Relaxed point defects in MgHfCoO4 (P4122)

Each is one defect in a periodic cell, named by the atoms that it adds and removes. Nearby atoms may have rearranged, and its site needn't be the most stable one. Unless it was free, the lattice is the bulk crystal's, which may come from another functional.

One O vacancy (Co16Hf16Mg16O63), relaxed in r2SCAN+U:
111
Lattice="-6.1537 6.1537 -8.6453 -6.1537 6.1537 8.6453 6.1537 6.1537 8.6453" pbc="T T T"
Co -4.612 7.703 -5.41
Hf -3.079 4.753 -4.321
O -4.607 6.081 -4.245
Co -7.706 7.709 -3.243
O -3.232 4.595 -2.248
Mg -4.742 6.145 -2.154
Hf -4.733 9.223 -2.167
O -6.072 7.705 -2.09
O -3.22 7.701 -2.075
Co -1.564 4.597 -1.077
Co -7.696 10.749 -1.094
Co -1.554 10.748 -1.067
O -4.623 6.211 -0.062
O -4.59 9.075 -0.091
Mg -0.005 1.417 0.002
Hf -3.094 7.523 0.013
Mg -6.155 7.574 -0.009
Mg -0.009 7.569 -0.001
O -1.559 2.919 0.077
O -1.546 6.222 0.084
O -7.713 9.082 0.082
O -1.568 9.069 0.084
Co -4.596 10.749 1.076
Co -10.756 10.755 1.087
O -0.081 1.554 2.081
O -6.226 7.706 2.076
O -2.926 7.709 2.083
O -0.075 7.702 2.082
Hf -1.421 3.087 2.153
O -0.068 4.601 2.236
Mg -1.416 6.15 2.163
Hf -7.554 9.234 2.16
Hf -1.407 9.231 2.155
O -2.927 10.748 2.245
O -9.077 10.752 2.243
O -6.225 10.76 2.239
O -0.077 10.76 2.24
Mg -7.571 12.297 2.154
Mg -1.419 12.312 2.161
O -2.939 4.588 2.251
Co -4.601 7.701 3.241
Co 1.553 7.716 3.237
Co -4.6 13.879 3.238
O -1.557 3.228 4.238
O -1.542 6.077 4.242
O -7.712 9.385 4.237
O -1.563 9.384 4.237
O -7.703 12.24 4.236
O -1.549 12.235 4.242
Mg 0.006 4.731 4.316
Hf -3.076 4.753 4.312
Mg -6.153 10.897 4.32
Hf -3.078 10.909 4.322
Mg -0.002 10.888 4.321
O 1.59 3.226 4.393
O -4.609 6.081 4.413
O 1.566 6.074 4.384
O -4.597 9.384 4.406
O 1.562 9.384 4.403
O -4.605 12.241 4.399
Co -7.704 7.708 5.399
Co -1.553 7.708 5.396
Co -7.698 13.862 5.402
O -3.225 4.596 6.403
O 0.091 4.599 6.393
O 2.947 4.589 6.378
O -3.23 10.749 6.401
O -6.084 10.763 6.404
O 0.07 10.756 6.399
Mg -4.736 6.155 6.487
Mg 1.426 6.152 6.472
O 0.076 7.694 6.55
Hf -4.758 9.236 6.482
Hf 1.4 9.231 6.492
Mg -4.738 12.311 6.482
Hf -4.743 15.389 6.496
O -6.08 7.702 6.564
O -3.231 7.712 6.563
O 2.928 7.71 6.559
O -6.078 13.861 6.565
O -3.229 13.87 6.571
Co -1.548 10.755 7.57
O -4.608 6.227 8.567
O 1.551 6.215 8.553
Hf -3.078 7.547 8.629
Mg 0.005 7.559 8.629
Hf 3.07 7.559 8.643
O -4.589 9.077 8.562
O 1.549 9.064 8.556
O -4.607 12.381 8.567
Hf -3.082 13.713 8.648
O -4.597 15.233 8.571
O -1.547 6.222 8.72
O 4.602 6.226 8.725
O -1.559 9.067 8.717
O -1.553 12.392 8.713
Co -4.594 10.752 9.722
Co 1.332 10.731 9.833
O -2.916 7.724 10.717
O -0.073 7.696 10.717
O 3.226 7.71 10.72
O -2.919 13.865 10.725
Hf -1.401 9.201 10.783
Mg -1.407 12.314 10.786
O -2.872 10.745 10.866
O -1.507 9.394 12.843
O -1.521 12.23 12.866
Hf -3.063 10.908 12.953
Mg 0.01 10.888 13.006
O 1.56 9.384 13.067
O 0.075 10.76 15.062
